Relaxed structures from a DFT study of Re on Hf's site in free-standing monolayer 1T-HfS2

They can include metastable forms and reference structures, such as a clean host or a free molecule. Learned potentials proposed many of the starting structures, and made any amorphous part.

A slab (Hf35ReS72, charge +2, net moment 1 μB), relaxed in r2SCAN+rVV10:
108
Lattice="21.7999 0 0 -10.8999 18.8793 0 0 0 19" pbc="T T F"
S -1.822 13.642 8.042
S 1.821 13.642 8.042
S 10.898 16.806 7.982
S 5.4 1.044 8.092
S 16.4 1.044 8.092
S 9.068 1.056 8.082
S 12.731 1.056 8.083
S 3.574 4.155 8.141
S 7.248 4.189 8.103
S 10.9 4.196 8.098
S 14.551 4.19 8.104
S 18.225 4.155 8.141
S -1.813 7.323 8.089
S 1.812 7.323 8.088
S 5.448 7.335 8.09
S 9.082 7.345 8.103
S 12.717 7.345 8.104
S 16.351 7.335 8.092
S -3.643 10.479 8.067
S -0.001 10.479 8.055
S 3.642 10.479 8.066
S 7.281 10.495 8.087
S 10.9 10.51 8.115
S 14.518 10.495 8.088
S -5.474 13.638 8.071
S 5.474 13.638 8.07
S 9.103 13.691 8.126
S 12.696 13.691 8.125
S -7.318 16.777 8.115
S -3.646 16.804 8.058
S 0 16.799 8.054
S 3.645 16.805 8.058
S 7.319 16.777 8.116
S 1.679 0.993 8.184
S 20.12 0.994 8.183
S -0.001 4.166 8.166
Re 10.899 18.607 9.213
Hf 7.282 0.019 9.527
Hf 10.9 0.011 9.514
Hf 14.519 0.019 9.527
Hf 5.432 3.159 9.54
Hf 9.079 3.153 9.533
Hf 12.72 3.153 9.534
Hf 16.367 3.16 9.541
Hf 0 6.318 9.53
Hf 3.637 6.286 9.518
Hf 7.269 6.288 9.538
Hf 10.9 6.285 9.535
Hf 14.53 6.288 9.539
Hf 18.162 6.286 9.52
Hf -5.438 9.421 9.526
Hf -1.816 9.443 9.502
Hf 1.816 9.443 9.501
Hf 5.437 9.421 9.525
Hf 9.088 9.425 9.547
Hf 12.711 9.425 9.547
Hf 7.244 12.534 9.516
Hf 14.555 12.534 9.516
Hf -3.62 12.581 9.479
Hf 0 12.58 9.47
Hf 3.62 12.581 9.478
Hf -5.399 15.733 9.474
Hf -1.802 15.732 9.481
Hf 1.802 15.733 9.48
Hf 5.399 15.733 9.474
Hf 10.9 12.569 9.571
Hf -8.975 15.655 9.645
Hf 8.974 15.655 9.647
Hf -7.23 18.875 9.552
Hf 7.23 18.876 9.553
Hf -1.769 3.179 9.688
Hf 1.769 3.179 9.687
S 0 1.944 10.937
S -5.442 11.555 10.948
S -1.814 11.551 10.923
S 1.813 11.551 10.923
S 5.441 11.555 10.947
S -3.632 14.688 10.922
S 0 14.685 10.916
S 3.632 14.688 10.922
S -1.823 17.822 10.937
S 1.822 17.822 10.937
S -9.287 17.916 10.855
S 9.287 17.916 10.856
S 3.63 2.058 10.996
S 7.256 2.089 10.963
S 10.899 2.09 10.957
S 14.543 2.089 10.964
S 18.169 2.058 10.997
S 5.438 5.242 10.972
S 9.079 5.242 10.972
S 12.72 5.242 10.973
S 16.361 5.242 10.973
S -1.812 5.274 11.018
S 1.811 5.274 11.017
S -3.627 8.398 10.953
S 0 8.409 10.953
S 3.626 8.398 10.952
S 7.256 8.395 10.966
S 10.899 8.391 10.979
S 14.542 8.395 10.967
S 9.07 11.547 10.977
S 12.729 11.547 10.977
S -7.232 14.696 11.009
S 7.229 14.695 11.01
S 10.9 14.721 10.981
S -5.468 17.812 10.961
S 5.468 17.812 10.961

A slab (Hf35ReS72, charge +2, net moment 1 μB), relaxed in r2SCAN+rVV10:
108
Lattice="21.7999 0 0 -10.8999 18.8793 0 0 0 19" pbc="T T F"
S 1.795 1.039 7.981
S -0.005 10.481 8.049
S -1.827 13.637 8.049
S 5.389 1.04 8.13
S 16.411 1.019 8.142
S 9.067 1.059 8.092
S 12.72 1.051 8.094
S 0.029 4.155 8.119
S 3.593 4.151 8.13
S 7.245 4.185 8.121
S 10.894 4.193 8.108
S 14.545 4.183 8.106
S 18.193 4.156 8.094
S -1.832 7.321 8.064
S 1.824 7.321 8.077
S 5.448 7.326 8.093
S 9.077 7.341 8.108
S 12.713 7.342 8.102
S 16.349 7.327 8.086
S -3.651 10.48 8.059
S 3.643 10.485 8.073
S 7.269 10.493 8.095
S 10.893 10.507 8.107
S 14.517 10.498 8.086
S -5.478 13.635 8.063
S 1.822 13.64 8.061
S 5.461 13.648 8.092
S 9.086 13.705 8.142
S 12.694 13.681 8.094
S -7.29 16.829 8.119
S -3.65 16.801 8.076
S 0 16.794 8.072
S 3.648 16.787 8.092
S 20.098 0.959 8.183
S 7.289 16.797 8.167
S 10.878 16.929 8.183
Re 0.236 0.139 9.211
Hf 7.322 0.007 9.521
Hf 10.921 -0.001 9.529
Hf 14.537 0.007 9.521
Hf 16.346 3.125 9.544
Hf 12.717 3.151 9.541
Hf -0.028 6.337 9.48
Hf 3.665 6.34 9.522
Hf 10.905 6.298 9.54
Hf 14.527 6.287 9.537
Hf 18.14 6.297 9.53
Hf 9.086 9.441 9.542
Hf 12.706 9.44 9.537
Hf 16.337 9.434 9.518
Hf -1.826 9.453 9.487
Hf 1.812 9.454 9.486
Hf 5.458 9.461 9.53
Hf -3.628 12.574 9.487
Hf 0.003 12.59 9.478
Hf 3.628 12.585 9.507
Hf 7.272 12.588 9.521
Hf 10.877 12.596 9.544
Hf 14.522 12.564 9.53
Hf -5.427 15.689 9.479
Hf -1.808 15.724 9.485
Hf 1.811 15.731 9.507
Hf 5.426 15.721 9.533
Hf -1.835 3.182 9.552
Hf 5.463 3.156 9.578
Hf 9.092 3.159 9.552
Hf 7.28 6.297 9.552
Hf -9.064 15.703 9.553
Hf -7.146 18.825 9.65
Hf 1.828 3.281 9.65
Hf 9.03 15.76 9.686
Hf 7.262 18.822 9.687
S 0.025 1.877 10.854
S -3.627 8.39 10.942
S -0.007 8.39 10.929
S -5.449 11.547 10.942
S -1.821 11.537 10.923
S 1.802 11.534 10.93
S -3.639 14.681 10.928
S -0.012 14.676 10.93
S 9.211 17.906 10.939
S -9.263 17.965 10.854
S 3.597 2.079 10.986
S 7.262 2.081 10.983
S 10.9 2.088 10.97
S 14.538 2.089 10.975
S 18.201 2.116 10.998
S -1.796 5.237 10.964
S 9.08 5.244 10.984
S 12.718 5.243 10.976
S 16.36 5.24 10.966
S 1.785 5.269 11.016
S 5.432 5.251 10.983
S 3.612 8.39 10.954
S 7.256 8.398 10.971
S 10.898 8.396 10.976
S 14.537 8.395 10.961
S 5.439 11.54 10.957
S 9.077 11.549 10.975
S 12.716 11.551 10.967
S -7.264 14.709 10.964
S 3.616 14.676 10.957
S 7.237 14.675 11.019
S 10.93 14.708 10.998
S -5.445 17.794 11.015
S -1.83 17.815 10.953
S 1.812 17.822 10.956
S 5.425 17.813 11.019

A slab (Hf35ReS72, net moment 3 μB), relaxed in r2SCAN+rVV10:
108
Lattice="21.7999 0 0 -10.8999 18.8793 0 0 0 19" pbc="T T F"
S 1.732 1 8.072
S 5.426 1.042 8.066
S 9.077 1.046 8.07
S 12.723 1.046 8.07
S 16.375 1.042 8.064
S 20.069 1 8.072
S 0 4.176 8.059
S 3.616 4.178 8.064
S 7.261 4.192 8.067
S 10.9 4.194 8.069
S 14.539 4.192 8.065
S 18.185 4.177 8.062
S -1.813 7.335 8.065
S 1.814 7.334 8.066
S 5.446 7.338 8.069
S 9.082 7.344 8.07
S 12.717 7.343 8.069
S 16.355 7.338 8.066
S -3.633 10.49 8.068
S 0.001 10.487 8.069
S 3.635 10.489 8.069
S 7.268 10.495 8.071
S 10.9 10.497 8.069
S 14.532 10.496 8.069
S -5.456 13.643 8.069
S -1.819 13.637 8.071
S 1.819 13.637 8.071
S 5.456 13.642 8.069
S 9.09 13.66 8.067
S 12.71 13.66 8.067
S -7.283 16.791 8.063
S -3.642 16.783 8.07
S 0 16.782 8.071
S 3.642 16.782 8.069
S 7.284 16.791 8.062
S 10.9 16.879 8.074
Re 0 0 9.496
Hf 3.588 0 9.498
Hf 7.25 0.001 9.504
Hf 10.9 0 9.505
Hf 14.55 0.001 9.502
Hf 18.211 0.001 9.497
Hf -1.794 3.108 9.497
Hf 1.794 3.109 9.497
Hf 5.437 3.139 9.496
Hf 9.079 3.144 9.503
Hf 12.72 3.144 9.503
Hf 16.361 3.141 9.493
Hf -3.625 6.279 9.497
Hf 0 6.28 9.502
Hf 3.626 6.279 9.501
Hf 7.263 6.291 9.503
Hf 10.9 6.293 9.505
Hf 14.538 6.292 9.501
Hf -5.45 9.44 9.502
Hf -1.817 9.435 9.503
Hf 1.817 9.435 9.504
Hf 5.45 9.44 9.505
Hf 9.083 9.444 9.505
Hf 12.717 9.445 9.503
Hf -7.274 12.6 9.504
Hf -3.637 12.589 9.506
Hf 0 12.586 9.506
Hf 3.638 12.589 9.506
Hf 7.275 12.6 9.503
Hf 10.9 12.6 9.499
Hf -5.462 15.741 9.507
Hf -1.821 15.735 9.507
Hf 1.82 15.735 9.507
Hf 5.462 15.741 9.506
Hf -9.106 15.77 9.5
Hf 9.104 15.772 9.501
S 0 1.999 10.921
S 3.614 2.088 10.936
S 7.256 2.097 10.937
S 10.901 2.099 10.939
S 14.545 2.097 10.936
S 18.185 2.088 10.934
S -1.81 5.218 10.931
S 1.809 5.218 10.933
S 5.443 5.236 10.936
S 9.081 5.243 10.939
S 12.72 5.243 10.938
S 16.357 5.236 10.934
S -3.632 8.382 10.934
S 0 8.381 10.937
S 3.632 8.382 10.937
S 7.267 8.391 10.94
S 10.901 8.394 10.94
S 14.534 8.39 10.938
S -5.456 11.541 10.937
S -1.819 11.535 10.939
S 1.819 11.535 10.939
S 5.457 11.542 10.939
S 9.087 11.547 10.939
S 12.713 11.547 10.938
S -7.286 14.704 10.937
S -3.642 14.688 10.941
S 0 14.686 10.941
S 3.642 14.689 10.94
S 7.286 14.704 10.937
S 10.9 14.705 10.938
S -5.477 17.838 10.936
S -1.824 17.834 10.939
S 1.825 17.834 10.939
S 5.477 17.839 10.935
S -9.169 17.881 10.923
S 9.169 17.881 10.922

A slab (Hf35ReS72, charge +1, net moment 2 μB), relaxed in r2SCAN+rVV10:
108
Lattice="21.7999 0 0 -10.8999 18.8793 0 0 0 19" pbc="T T F"
S 5.429 1.053 8.032
S 3.62 4.177 8.047
S 1.813 7.327 8.047
S -3.641 10.483 8.046
S 0 10.481 8.038
S 3.639 10.486 8.048
S -5.466 13.639 8.043
S -1.821 13.638 8.033
S 1.824 13.638 8.04
S -7.296 16.781 8.03
S -3.642 16.789 8.036
S 0.004 16.79 8.044
S 1.704 0.991 8.068
S 16.397 1.04 8.09
S 20.095 0.977 8.117
S 9.08 1.054 8.055
S 12.734 1.053 8.068
S -0.024 4.158 8.059
S 7.261 4.192 8.064
S 10.904 4.197 8.075
S 14.548 4.189 8.082
S 18.193 4.158 8.083
S -1.82 7.322 8.054
S 5.45 7.335 8.061
S 9.086 7.344 8.075
S 12.719 7.344 8.08
S 16.353 7.331 8.068
S 7.274 10.496 8.068
S 10.901 10.503 8.078
S 14.523 10.497 8.064
S 5.467 13.647 8.057
S 9.093 13.666 8.079
S 12.693 13.67 8.059
S 3.654 16.794 8.058
S 7.306 16.815 8.084
S 10.875 16.907 8.096
Hf 3.627 0.003 9.433
Hf 7.267 0.001 9.481
Hf 10.901 0.002 9.49
Hf 14.535 0.004 9.507
Hf -1.809 3.138 9.54
Hf 1.806 3.131 9.468
Hf 5.444 3.148 9.492
Hf 9.082 3.147 9.503
Hf 12.717 3.148 9.513
Hf 16.351 3.148 9.522
Hf -3.633 6.29 9.5
Hf 0.005 6.289 9.483
Hf 3.629 6.286 9.487
Hf 7.265 6.292 9.503
Hf 10.9 6.293 9.516
Hf 14.532 6.294 9.515
Hf -5.449 9.439 9.495
Hf -1.816 9.438 9.475
Hf 1.817 9.438 9.478
Hf 5.448 9.437 9.494
Hf 9.082 9.438 9.511
Hf 12.715 9.442 9.514
Hf -7.265 12.586 9.49
Hf -3.632 12.588 9.469
Hf 0 12.585 9.466
Hf 3.633 12.584 9.479
Hf 7.267 12.585 9.501
Hf 10.893 12.588 9.516
Hf -9.081 15.736 9.484
Hf -5.445 15.74 9.465
Hf -1.815 15.732 9.47
Hf 1.817 15.733 9.475
Hf 5.45 15.731 9.491
Hf 9.081 15.738 9.534
Re 10.897 18.857 9.496
Hf 18.173 0.002 9.556
S 0.022 1.971 10.904
S 3.602 2.064 10.907
S 7.25 2.088 10.924
S 10.897 2.09 10.936
S 14.54 2.092 10.949
S -1.798 5.222 10.944
S 1.808 5.212 10.916
S 5.435 5.232 10.929
S 9.077 5.24 10.942
S 12.72 5.243 10.949
S 16.362 5.243 10.947
S -3.626 8.388 10.925
S -0.001 8.381 10.914
S 3.625 8.383 10.92
S 7.26 8.391 10.938
S 10.899 8.396 10.948
S 14.541 8.398 10.941
S -1.818 11.54 10.906
S 1.814 11.538 10.91
S 5.447 11.543 10.926
S 9.083 11.549 10.946
S -5.453 11.554 10.92
S 12.722 11.556 10.939
S -7.287 14.723 10.919
S -3.644 14.692 10.904
S -0.002 14.684 10.906
S 3.639 14.688 10.918
S 7.273 14.7 10.945
S 10.92 14.719 10.944
S -5.49 17.84 10.898
S -1.829 17.828 10.914
S 1.821 17.825 10.925
S -9.186 17.914 10.891
S 9.195 17.878 10.93
S 18.187 2.094 10.97
S 5.47 17.825 10.954

A slab (Hf35ReS72, charge +2, net moment 1 μB), relaxed in HSE06:
108
Lattice="21.8967 0 0 -10.9484 18.9631 0 0 0 19" pbc="T T F"
S 1.787 1.033 7.967
S 16.487 1.02 8.149
S 9.111 1.062 8.113
S 12.778 1.052 8.109
S 0.037 4.177 8.136
S 7.275 4.2 8.142
S 10.941 4.209 8.12
S 14.61 4.2 8.11
S 18.278 4.175 8.097
S -1.835 7.358 8.075
S 1.837 7.357 8.098
S 5.475 7.36 8.114
S 9.115 7.371 8.121
S 12.77 7.373 8.106
S 16.425 7.36 8.089
S -3.66 10.529 8.073
S 0.001 10.531 8.073
S 3.661 10.533 8.097
S 7.301 10.54 8.11
S 14.586 10.544 8.09
S 10.942 10.553 8.112
S -5.494 13.695 8.076
S -1.828 13.699 8.073
S 1.832 13.7 8.088
S 5.484 13.707 8.111
S 12.755 13.742 8.098
S -7.313 16.907 8.137
S -3.659 16.875 8.099
S 0.004 16.867 8.097
S 3.664 16.859 8.11
S 5.411 1.039 8.156
S 20.197 0.961 8.183
S 3.605 4.167 8.156
S 9.127 13.768 8.15
S 7.32 16.868 8.176
S 10.931 17.011 8.185
Re 0.241 0.139 9.183
Hf 7.36 0.006 9.539
Hf 14.603 0.006 9.531
Hf 16.42 3.138 9.542
Hf 12.776 3.165 9.547
Hf 10.955 6.325 9.544
Hf 14.593 6.314 9.535
Hf 18.221 6.327 9.531
Hf -0.028 6.371 9.49
Hf 3.685 6.371 9.539
Hf -1.832 9.496 9.5
Hf 1.823 9.498 9.508
Hf 5.484 9.504 9.548
Hf 9.129 9.482 9.548
Hf 12.764 9.481 9.536
Hf 16.413 9.476 9.52
Hf -3.64 12.629 9.501
Hf 0.006 12.646 9.501
Hf 3.647 12.642 9.529
Hf 7.307 12.643 9.532
Hf 14.59 12.616 9.532
Hf 10.927 12.652 9.544
Hf -5.444 15.753 9.491
Hf -1.812 15.793 9.508
Hf 1.823 15.801 9.529
Hf 5.452 15.79 9.546
Hf 0.024 18.961 9.548
Hf -1.842 3.201 9.554
Hf 5.486 3.168 9.595
Hf 9.134 3.172 9.567
Hf 7.314 6.324 9.568
Hf -9.096 15.766 9.556
Hf 1.833 3.309 9.677
Hf 9.07 15.829 9.689
Hf -7.166 18.896 9.677
Hf 7.297 18.904 9.687
S 0.023 1.863 10.835
S -9.323 18.052 10.835
S -3.644 8.424 10.943
S -0.008 8.426 10.941
S -5.475 11.595 10.944
S -1.829 11.586 10.937
S 1.814 11.585 10.949
S -3.655 14.743 10.941
S -0.008 14.742 10.949
S 9.279 17.999 10.91
S 3.605 2.081 10.994
S 7.295 2.09 10.995
S 10.953 2.1 10.98
S 14.609 2.101 10.975
S 18.286 2.124 10.992
S -1.805 5.258 10.965
S 1.792 5.301 11.033
S 5.457 5.273 10.996
S 9.126 5.269 10.992
S 12.779 5.267 10.975
S 16.434 5.262 10.961
S 3.633 8.428 10.97
S 7.295 8.436 10.98
S 10.951 8.433 10.975
S 14.603 8.431 10.956
S 5.472 11.594 10.97
S 9.124 11.601 10.976
S 12.774 11.601 10.962
S 3.639 14.743 10.973
S 7.276 14.742 11.024
S -7.296 14.771 10.967
S 10.982 14.774 10.993
S -5.462 17.866 11.033
S -1.833 17.896 10.97
S 1.828 17.905 10.969
S 5.457 17.894 11.023

A slab (Hf35ReS72, charge +1, net moment 2 μB), relaxed in HSE06:
108
Lattice="21.8967 0 0 -10.9484 18.9631 0 0 0 19" pbc="T T F"
S 5.466 1.056 8.026
S 3.628 4.19 8.039
S 1.814 7.363 8.048
S -0.008 10.53 8.046
S 3.65 10.532 8.047
S -1.834 13.701 8.043
S 1.826 13.7 8.042
S -3.66 16.867 8.042
S 0.002 16.866 8.047
S 1.726 0.971 8.053
S 16.475 1.043 8.097
S 9.125 1.059 8.055
S 12.794 1.059 8.07
S -0.025 4.187 8.071
S 7.299 4.215 8.052
S 10.959 4.22 8.072
S 14.617 4.213 8.088
S 18.282 4.18 8.101
S -1.831 7.36 8.068
S 5.472 7.37 8.051
S 9.13 7.383 8.071
S 12.779 7.385 8.088
S 16.426 7.373 8.082
S -3.662 10.533 8.064
S 7.307 10.542 8.067
S 10.952 10.559 8.093
S 14.584 10.555 8.082
S -5.5 13.704 8.065
S 5.488 13.706 8.059
S 9.135 13.736 8.106
S 12.743 13.76 8.099
S -7.353 16.844 8.067
S 3.668 16.871 8.06
S 7.349 16.872 8.101
S 10.916 16.972 8.089
S 20.198 0.986 8.162
Hf 3.653 0.023 9.426
Re 10.974 18.843 9.434
Hf 7.304 0.011 9.487
Hf 10.953 0.007 9.489
Hf 14.603 0.008 9.511
Hf 1.803 3.132 9.473
Hf 5.469 3.169 9.472
Hf 9.126 3.165 9.492
Hf 12.78 3.164 9.509
Hf 16.437 3.162 9.523
Hf -3.645 6.31 9.506
Hf 0.004 6.316 9.489
Hf 3.642 6.309 9.47
Hf 7.297 6.321 9.489
Hf 10.949 6.32 9.509
Hf 14.599 6.321 9.52
Hf -5.468 9.475 9.511
Hf -1.825 9.481 9.488
Hf 1.821 9.479 9.477
Hf 5.466 9.474 9.487
Hf 9.12 9.477 9.51
Hf 12.767 9.482 9.528
Hf -3.649 12.648 9.479
Hf -0.002 12.64 9.47
Hf 3.644 12.638 9.474
Hf 7.29 12.629 9.496
Hf 10.932 12.641 9.538
Hf 14.603 12.627 9.507
Hf -5.456 15.824 9.471
Hf -1.818 15.806 9.475
Hf 1.822 15.805 9.476
Hf 5.46 15.803 9.488
Hf -1.794 3.148 9.573
Hf -9.091 15.78 9.566
Hf 9.084 15.793 9.596
Hf 7.31 18.956 9.561
S 0.027 1.952 10.876
S 3.632 2.084 10.895
S 7.284 2.109 10.911
S 10.945 2.105 10.927
S 14.606 2.103 10.944
S 1.823 5.231 10.907
S 5.46 5.257 10.91
S 9.115 5.267 10.928
S 12.774 5.268 10.945
S 16.434 5.267 10.949
S -3.644 8.43 10.933
S 0.002 8.423 10.916
S 3.641 8.415 10.908
S 7.287 8.426 10.926
S 10.942 8.432 10.947
S 14.603 8.436 10.947
S -5.479 11.613 10.934
S -1.827 11.597 10.91
S 1.821 11.59 10.906
S 5.465 11.59 10.918
S 9.11 11.596 10.949
S -3.66 14.764 10.909
S -0.003 14.752 10.905
S 3.649 14.75 10.912
S -5.505 17.927 10.896
S -1.832 17.912 10.911
S 1.829 17.906 10.92
S -9.239 18.037 10.896
S 9.247 17.95 10.924
S 18.265 2.097 10.974
S -1.805 5.259 10.956
S 12.776 11.608 10.952
S 7.279 14.75 10.963
S -7.306 14.798 10.958
S 10.959 14.781 10.971
S 5.489 17.898 10.952

A slab (Hf35ReS72, net moment 3 μB), relaxed in HSE06:
108
Lattice="21.8967 0 0 -10.9484 18.9631 0 0 0 19" pbc="T T F"
S 1.736 1.003 8.091
S 5.447 1.047 8.072
S 16.449 1.047 8.067
S 20.161 1.003 8.089
S 9.115 1.05 8.066
S 12.78 1.05 8.065
S 0.001 4.195 8.072
S 3.63 4.195 8.072
S 7.29 4.209 8.066
S 10.948 4.212 8.063
S 14.605 4.21 8.063
S 18.268 4.195 8.069
S -1.819 7.364 8.069
S 1.82 7.364 8.069
S 5.467 7.37 8.066
S 9.121 7.375 8.063
S 12.775 7.376 8.062
S 16.43 7.37 8.065
S -3.649 10.535 8.064
S 0 10.532 8.063
S 3.649 10.535 8.064
S 7.299 10.543 8.064
S 10.949 10.544 8.062
S 14.598 10.544 8.065
S -5.481 13.705 8.067
S -1.827 13.698 8.062
S 1.827 13.697 8.062
S 5.481 13.705 8.065
S 9.131 13.722 8.067
S 12.766 13.723 8.068
S -7.316 16.867 8.071
S -3.661 16.858 8.068
S -0.001 16.857 8.063
S 3.66 16.858 8.065
S 7.317 16.866 8.067
S 10.949 16.959 8.089
Re 0 -0.001 9.502
Hf 3.606 0 9.506
Hf 7.283 0 9.5
Hf 10.948 0 9.495
Hf 14.613 0.001 9.496
Hf 18.29 0.002 9.502
Hf -1.803 3.123 9.506
Hf 1.802 3.124 9.507
Hf 5.461 3.154 9.497
Hf 9.119 3.158 9.494
Hf 12.776 3.158 9.494
Hf 16.433 3.155 9.491
Hf -3.641 6.307 9.498
Hf 0 6.308 9.508
Hf 3.642 6.308 9.5
Hf 7.295 6.319 9.495
Hf 10.948 6.321 9.493
Hf 14.602 6.32 9.494
Hf -5.473 9.482 9.495
Hf -1.825 9.477 9.497
Hf 1.825 9.478 9.497
Hf 5.474 9.482 9.495
Hf 9.123 9.486 9.493
Hf 12.774 9.487 9.493
Hf -3.653 12.645 9.495
Hf 0 12.642 9.492
Hf 3.654 12.645 9.495
Hf -7.306 12.656 9.498
Hf 7.307 12.655 9.494
Hf 10.948 12.655 9.493
Hf -9.146 15.838 9.504
Hf -5.486 15.81 9.504
Hf -1.829 15.805 9.496
Hf 1.828 15.805 9.495
Hf 5.485 15.81 9.502
Hf 9.143 15.84 9.504
S 0 2.005 10.92
S 3.635 2.099 10.938
S 7.291 2.106 10.93
S 10.949 2.107 10.926
S 14.606 2.107 10.926
S 18.26 2.099 10.934
S -1.819 5.245 10.933
S 1.819 5.245 10.935
S 5.47 5.262 10.93
S 9.122 5.267 10.926
S 12.775 5.267 10.925
S 16.427 5.261 10.927
S -3.649 8.422 10.927
S 0 8.423 10.931
S 3.649 8.423 10.927
S 7.299 8.429 10.926
S 10.948 8.431 10.924
S 14.598 8.428 10.926
S -5.479 11.593 10.926
S -1.826 11.589 10.925
S 1.826 11.589 10.925
S 5.48 11.594 10.925
S 9.126 11.596 10.926
S 12.77 11.596 10.927
S -7.316 14.766 10.932
S -3.654 14.752 10.928
S 0.001 14.751 10.924
S 3.655 14.753 10.927
S 7.315 14.766 10.93
S 10.948 14.765 10.934
S -5.497 17.915 10.933
S -1.83 17.912 10.927
S 1.831 17.912 10.925
S 5.497 17.916 10.93
S -9.213 17.961 10.92
S 9.211 17.961 10.917

A slab (Hf35ReS72, charge -1, net moment 2 μB), relaxed in r2SCAN+rVV10:
108
Lattice="21.7999 0 0 -10.8999 18.8793 0 0 0 19" pbc="T T F"
S 1.746 0.97 8.016
S 5.432 1.035 8.04
S 12.72 13.659 8.04
S -7.261 16.779 8.025
S 10.933 16.885 8.018
S 9.081 1.045 8.058
S 12.726 1.048 8.069
S 16.379 1.046 8.085
S 20.063 1.004 8.089
S -0.021 4.152 8.075
S 3.59 4.16 8.065
S 7.253 4.189 8.052
S 10.897 4.195 8.062
S 14.538 4.194 8.068
S 18.185 4.173 8.086
S -1.808 7.322 8.08
S 1.799 7.322 8.073
S 5.431 7.336 8.065
S 9.076 7.347 8.055
S 12.716 7.346 8.061
S 16.357 7.335 8.07
S -3.626 10.482 8.065
S 0.007 10.479 8.074
S 3.63 10.491 8.071
S 7.263 10.508 8.065
S 10.899 10.505 8.051
S 14.536 10.494 8.058
S -5.445 13.635 8.055
S -1.808 13.631 8.064
S 1.829 13.635 8.073
S 5.459 13.66 8.072
S 9.092 13.691 8.065
S -3.63 16.778 8.054
S 0.01 16.78 8.065
S 3.656 16.786 8.078
S 7.295 16.823 8.074
Re 0 0.004 9.499
Hf 7.241 0.001 9.488
Hf 10.901 0.001 9.498
Hf 14.56 0 9.509
Hf 18.236 0.01 9.54
Hf 1.718 2.979 9.499
Hf 5.4 3.132 9.466
Hf 9.063 3.144 9.491
Hf 12.715 3.146 9.5
Hf 16.363 3.14 9.505
Hf 20.01 3.084 9.541
Hf 0.012 6.245 9.533
Hf 3.599 6.232 9.5
Hf -3.619 6.271 9.51
Hf 7.243 6.291 9.482
Hf 10.89 6.3 9.491
Hf 14.534 6.295 9.5
Hf -5.45 9.44 9.498
Hf -1.809 9.422 9.506
Hf 1.828 9.419 9.516
Hf 5.45 9.44 9.499
Hf 9.073 9.461 9.482
Hf 12.71 9.459 9.491
Hf -7.279 12.61 9.488
Hf -3.633 12.586 9.497
Hf 0.011 12.581 9.505
Hf 3.657 12.589 9.516
Hf 7.301 12.647 9.499
Hf 10.888 12.635 9.466
Hf -5.464 15.742 9.492
Hf -1.816 15.734 9.497
Hf 1.836 15.736 9.505
Hf 5.499 15.749 9.531
Hf -9.112 15.795 9.457
Hf 9.179 15.9 9.499
Hf -7.335 18.871 9.457
S 3.607 2.057 10.924
S 7.246 2.094 10.919
S 10.892 2.1 10.931
S 14.531 2.103 10.943
S 1.808 5.188 10.933
S 5.442 5.22 10.926
S 9.072 5.245 10.923
S 12.709 5.249 10.932
S 16.345 5.244 10.943
S -3.635 8.387 10.939
S 0.001 8.375 10.947
S 3.638 8.372 10.933
S 7.271 8.389 10.927
S 10.894 8.401 10.923
S 14.527 8.398 10.931
S -5.456 11.545 10.927
S -1.815 11.534 10.935
S 1.824 11.534 10.942
S 5.469 11.544 10.933
S 9.101 11.558 10.925
S 12.71 11.558 10.918
S -7.284 14.707 10.912
S -3.636 14.686 10.928
S 0.005 14.685 10.935
S 3.648 14.692 10.945
S 7.311 14.721 10.933
S 10.923 14.728 10.924
S -5.478 17.835 10.912
S -1.825 17.833 10.927
S 1.82 17.835 10.938
S -9.163 17.878 10.907
S -0.033 1.998 10.984
S 18.162 2.1 10.974
S -1.82 5.222 10.958
S 5.469 17.845 10.957
S 9.155 17.91 10.981
